Relaxed structures: R-3c Al2O3(01-12) on I41/a SrZnF4(101)

3 cells of Al2O3(01-12) on 2 of SrZnF4(101), with [2-201] along [11-1]; the film is strained by −0.7% and −4.3% in the plane and +2.3% along its normal. The learned potential PET-MAD placed the film on the substrate, for up to three pairs of terminations. DFT then relaxed up to 6 Å on each side of the interface, with the rest of the substrate held and the rest of the film rigid, and the same atoms of each slab alone.

The interface (60 Al, 64 F, 90 O, 16 Sr and 16 Zn atoms), relaxed in r2SCAN+rVV10:
246
Lattice="-2.7133 6.3808 0 -8.14 -6.3808 0 0 0 50.4" pbc="T T F"
F -6.455 0.715 7.122
F -1.028 0.715 7.122
Zn -8.2 -4.256 7.898
F -6.863 -2.744 7.884
Zn -5.486 2.124 7.898
F -4.15 3.637 7.884
F -9.363 -2.718 8.123
F -3.937 -2.718 8.123
Sr -7.962 -0.663 8.495
Sr -2.536 -0.663 8.495
F -6.705 -5.169 8.759
F -3.992 1.212 8.759
F -6.618 1.173 9.766
F -1.191 1.173 9.766
Sr -5.473 -3.245 9.852
Sr -2.76 3.136 9.852
F -9.835 -1.005 10.288
F -4.408 -1.005 10.288
F -7.15 -1.618 10.639
F -4.437 4.763 10.639
Zn -8.051 -5.922 11.059
Zn -5.338 0.459 11.059
F -6.816 -4.5 11.481
F -4.102 1.881 11.481
F -6.803 3.1 11.902
F -1.376 3.1 11.902
Zn -8.14 -2.002 12.262
Zn -2.713 -2.002 12.262
F -6.336 0.285 12.696
F -0.91 0.285 12.696
F -9.05 -0.514 13.071
F -3.623 -0.514 13.071
F -6.774 -2.522 13.511
Sr -8.14 1.766 13.49
Sr -2.713 1.766 13.49
F -4.061 3.859 13.511
F -9.505 -2.941 14.696
F -4.079 -2.941 14.696
Sr -5.427 -0.848 14.717
Sr -2.713 5.533 14.717
F -7.23 -4.949 15.136
F -4.517 1.431 15.136
F -7.23 0.633 15.511
F -1.804 0.633 15.511
Zn -8.14 -3.461 15.945
Zn -5.427 2.919 15.945
F -6.774 -2.167 16.343
F -4.061 4.214 16.343
F -9.505 -0.988 16.776
F -4.079 -0.988 16.776
Zn -8.14 0.306 17.173
Zn -2.713 0.306 17.173
F -9.05 -3.788 17.608
F -6.337 2.593 17.608
F -6.337 -4.587 17.983
F -3.623 1.794 17.983
Sr -5.427 -2.308 18.401
F -6.774 -0.215 18.423
F -1.348 -0.214 18.423
Sr -2.713 4.073 18.401
Sr -8.14 -4.921 19.629
F -9.505 -0.633 19.607
F -4.079 -0.633 19.607
Sr -5.427 1.46 19.629
F -7.23 -2.642 20.047
F -4.517 3.739 20.047
F -4.517 -3.441 20.423
F -1.804 2.94 20.423
Zn -2.514 -0.983 20.759
Zn -8.346 -1.334 20.894
F -0.997 0.031 21.241
F -7.04 0.118 21.178
F -3.704 1.146 21.348
Zn -7.829 2.109 22.014
F -6.848 -4.951 22.223
Zn -2.587 2.488 22.232
F -9.137 -1.9 22.521
F -3.162 -1.283 22.572
F -6.095 2.018 22.722
Sr -5.185 -0.177 22.853
F -3.539 4.008 22.936
F -5.389 -2.648 23.216
F -1.242 1.697 23.45
F -7.356 -0.619 23.828
Sr -7.59 -3.164 23.95
F -3.928 1.629 23.874
Sr -2.619 5.86 24.174
Sr -5.56 3.629 24.47
F -6.874 -4.916 25.39
F -4.935 -0.388 25.443
F -2.261 -0.419 25.463
F -6.813 1.708 25.514
F -8.967 -2.258 25.553
Zn -3.474 1.229 25.62
F -3.353 3.862 25.579
Zn -7.117 -0.254 25.66
O -6.562 -2.006 26.66
O -3.847 -2.43 26.899
O -0.115 -0.059 26.943
O -2.103 1.806 26.91
O -4.656 2.131 26.911
O -8.426 -0.27 27.017
Al -6.947 -5.287 27.17
Al -8.326 -2.082 27.228
Al -5.079 -1.139 27.2
Al -1.856 0.021 27.276
Al -6.476 2.212 27.255
Al -3.296 3.276 27.273
O -7.888 -3.833 27.884
O -3.604 -0.175 27.891
O -6.085 0.385 27.889
O -8.164 1.99 27.908
O -1.8 4.063 28.012
O -4.263 4.658 27.997
Al -6.384 -3.057 28.75
Al -3.188 -1.975 28.7
Al -7.724 0.162 28.733
Al -4.546 1.215 28.692
Al -1.391 2.29 28.716
Al -2.708 5.506 28.727
O -5.053 -1.867 29.047
O -7.628 -1.643 29.08
O -9.548 0.288 29.132
O -1.313 0.515 29.102
O -3.236 2.388 29.103
O -5.852 2.613 29.075
O -6.702 -3.646 30.446
O -9.301 -3.401 30.433
O -2.985 -1.269 30.412
O -4.894 0.606 30.414
O -7.491 0.859 30.433
O -3.076 4.874 30.447
Al -7.985 -2.23 30.796
Al -4.821 -1.181 30.773
Al -1.651 -0.107 30.793
Al -9.341 0.946 30.809
Al -6.166 2.021 30.785
Al -3.009 3.078 30.788
O -4.403 -2.957 31.524
O -6.454 -1.401 31.535
O -8.918 -0.832 31.543
O -2.594 1.294 31.537
O -4.649 2.853 31.536
O -8.265 -5.654 31.553
Al -6.037 -3.178 32.28
Al -2.876 -2.127 32.28
Al -7.398 0 32.28
Al -4.228 1.076 32.28
Al -1.067 2.126 32.28
Al -2.42 5.33 32.28
O -7.881 -3.087 32.631
O -1.55 -0.96 32.631
O -4.159 -0.718 32.624
O -6.072 1.167 32.631
O -8.681 1.409 32.624
O -2.35 3.536 32.624
O -5.826 -2.487 33.989
O -7.741 -0.6 33.996
O -10.348 -0.36 33.989
O -1.41 1.527 33.996
O -4.017 1.767 33.989
O -5.932 3.654 33.996
Al -7.672 -2.393 34.339
Al -4.502 -1.317 34.34
Al -1.341 -0.266 34.339
Al -9.024 0.81 34.34
Al -5.863 1.861 34.339
Al -2.693 2.937 34.34
O -7.254 -4.169 35.083
O -9.309 -2.611 35.087
O -2.978 -0.484 35.087
O -5.445 0.085 35.083
O -7.5 1.643 35.087
O -3.636 4.338 35.083
Al -8.891 -4.388 35.83
Al -5.73 -3.337 35.831
Al -10.252 -1.21 35.831
Al -7.082 -0.134 35.83
Al -3.921 0.916 35.831
Al -5.274 4.12 35.83
O -4.404 -2.17 36.182
O -7.013 -1.927 36.175
O -8.926 -0.043 36.182
O -0.681 0.199 36.175
O -2.595 2.084 36.182
O -5.204 2.326 36.175
O -6.072 -3.936 37.546
O -8.68 -3.697 37.54
O -2.349 -1.57 37.54
O -4.264 0.317 37.546
O -6.871 0.557 37.54
O -2.455 4.571 37.546
Al -7.356 -2.527 37.89
Al -4.195 -1.476 37.89
Al -1.025 -0.4 37.89
Al -8.717 0.651 37.89
Al -5.547 1.727 37.89
Al -2.386 2.778 37.89
O -7.64 -5.948 38.638
O -5.831 -1.694 38.638
O -8.299 -1.126 38.634
O -1.968 1.001 38.634
O -4.022 2.56 38.638
O -6.49 3.128 38.634
Al -8.583 -4.546 39.379
Al -5.413 -3.474 39.381
Al -9.936 -1.347 39.381
Al -6.774 -0.292 39.379
Al -3.605 0.78 39.381
Al -4.966 3.961 39.379
O -3.532 -1.009 39.747
O -8.055 1.118 39.747
O -1.724 3.245 39.747
O -7.255 -3.387 39.752
O -5.446 0.867 39.752
O -3.637 5.121 39.752
O -5.177 -2.79 41.058
O -7.091 -0.908 41.062
O -9.699 -0.663 41.058
O -0.76 1.219 41.062
O -3.368 1.464 41.058
O -5.282 3.346 41.062
Al -7.051 -2.704 41.478
Al -3.864 -1.603 41.489
Al -8.386 0.524 41.489
Al -5.242 1.55 41.478
Al -2.055 2.651 41.489
Al -3.433 5.804 41.478
O -6.613 -4.469 42.288
O -8.68 -2.912 42.263
O -2.349 -0.785 42.263
O -4.804 -0.215 42.288
O -6.871 1.342 42.263
O -2.995 4.039 42.288
Al -8.322 -4.802 42.836
Al -5.074 -3.504 42.831
Al -9.596 -1.377 42.831
Al -6.513 -0.548 42.836
Al -3.265 0.75 42.831
Al -4.705 3.705 42.836
O -6.311 -2.25 43.227
O -4.502 2.004 43.227
O -2.693 6.258 43.227
O -3.702 -2.521 43.274
O -8.224 -0.394 43.274
O -1.893 1.733 43.274

The strained slab of R-3c Al2O3(01-12) alone (60 Al and 90 O atoms), relaxed in r2SCAN+rVV10:
150
Lattice="-2.7133 6.3808 0 -8.14 -6.3808 0 0 0 30.24" pbc="T T F"
O -6.528 -2.119 6.936
O -0.197 0.008 6.936
O -4.719 2.135 6.936
O -3.92 -2.386 6.98
O -8.442 -0.259 6.98
O -2.111 1.868 6.98
Al -6.969 -5.383 7.372
Al -8.243 -1.961 7.367
Al -5.16 -1.129 7.372
Al -1.912 0.166 7.367
Al -6.434 2.293 7.367
Al -3.351 3.125 7.372
O -7.885 -3.851 7.947
O -3.619 -0.167 7.926
O -6.076 0.403 7.947
O -8.142 1.96 7.926
O -1.81 4.087 7.926
O -4.268 4.657 7.948
Al -6.372 -3.03 8.715
Al -3.187 -1.932 8.726
Al -7.709 0.195 8.726
Al -4.563 1.224 8.715
Al -1.378 2.321 8.726
Al -2.754 5.478 8.714
O -5.06 -1.843 9.147
O -7.668 -1.6 9.143
O -9.582 0.284 9.147
O -1.337 0.527 9.143
O -3.251 2.411 9.147
O -5.859 2.654 9.143
O -6.701 -3.625 10.455
O -9.31 -3.377 10.45
O -2.979 -1.25 10.45
O -4.892 0.629 10.455
O -7.501 0.877 10.45
O -3.083 4.882 10.455
Al -7.982 -2.217 10.83
Al -4.821 -1.16 10.828
Al -1.651 -0.09 10.83
Al -9.343 0.967 10.828
Al -6.173 2.037 10.83
Al -3.012 3.094 10.829
O -8.266 -5.638 11.578
O -4.401 -2.94 11.572
O -6.457 -1.384 11.578
O -8.923 -0.813 11.572
O -2.592 1.314 11.572
O -4.648 2.87 11.578
Al -6.038 -3.161 12.31
Al -2.876 -2.111 12.31
Al -7.398 0.016 12.31
Al -4.229 1.093 12.31
Al -1.067 2.143 12.31
Al -2.42 5.347 12.31
O -7.881 -3.07 12.662
O -1.55 -0.943 12.662
O -4.159 -0.701 12.654
O -6.073 1.184 12.662
O -8.681 1.426 12.654
O -2.35 3.553 12.654
O -5.826 -2.47 14.019
O -7.741 -0.583 14.026
O -10.349 -0.343 14.019
O -1.41 1.544 14.026
O -4.018 1.784 14.019
O -5.932 3.671 14.026
Al -7.672 -2.376 14.369
Al -4.502 -1.3 14.37
Al -1.341 -0.249 14.369
Al -9.024 0.827 14.37
Al -5.863 1.878 14.369
Al -2.693 2.954 14.37
O -7.254 -4.153 15.113
O -9.309 -2.594 15.117
O -2.978 -0.467 15.117
O -5.445 0.101 15.113
O -7.5 1.66 15.117
O -3.636 4.355 15.113
Al -8.892 -4.371 15.861
Al -5.73 -3.321 15.861
Al -10.252 -1.194 15.861
Al -7.083 -0.117 15.861
Al -3.921 0.933 15.861
Al -5.274 4.137 15.861
O -4.404 -2.153 16.212
O -7.013 -1.911 16.205
O -8.927 -0.026 16.212
O -0.682 0.216 16.205
O -2.595 2.101 16.212
O -5.204 2.343 16.205
O -6.073 -3.92 17.576
O -8.68 -3.68 17.57
O -2.349 -1.553 17.57
O -4.264 0.334 17.576
O -6.871 0.574 17.57
O -2.455 4.588 17.576
Al -7.356 -2.51 17.92
Al -4.195 -1.459 17.92
Al -1.025 -0.383 17.92
Al -8.717 0.668 17.92
Al -5.547 1.744 17.92
Al -2.386 2.795 17.92
O -7.641 -5.931 18.668
O -5.832 -1.677 18.668
O -8.299 -1.109 18.664
O -1.968 1.018 18.664
O -4.023 2.577 18.668
O -6.49 3.145 18.664
Al -8.584 -4.529 19.409
Al -5.414 -3.457 19.411
Al -9.936 -1.33 19.411
Al -6.775 -0.276 19.409
Al -3.605 0.797 19.411
Al -4.966 3.978 19.409
O -7.255 -3.37 19.783
O -3.533 -0.992 19.777
O -5.447 0.884 19.783
O -8.055 1.135 19.777
O -1.724 3.262 19.777
O -3.638 5.137 19.783
O -5.177 -2.773 21.088
O -7.091 -0.891 21.092
O -9.699 -0.646 21.088
O -0.76 1.236 21.092
O -3.369 1.48 21.088
O -5.283 3.363 21.092
Al -7.051 -2.687 21.508
Al -3.864 -1.586 21.519
Al -0.72 -0.56 21.508
Al -8.386 0.54 21.519
Al -5.242 1.567 21.508
Al -2.055 2.667 21.519
O -6.613 -4.452 22.318
O -8.68 -2.895 22.293
O -2.349 -0.768 22.293
O -4.804 -0.198 22.318
O -6.872 1.359 22.293
O -2.996 4.055 22.318
Al -8.323 -4.785 22.866
Al -5.074 -3.487 22.862
Al -9.596 -1.36 22.862
Al -6.514 -0.532 22.866
Al -3.265 0.767 22.862
Al -4.705 3.722 22.866
O -3.702 -2.504 23.305
O -6.312 -2.233 23.257
O -8.225 -0.377 23.305
O -1.894 1.75 23.305
O -4.503 2.021 23.257
O -2.694 6.274 23.257
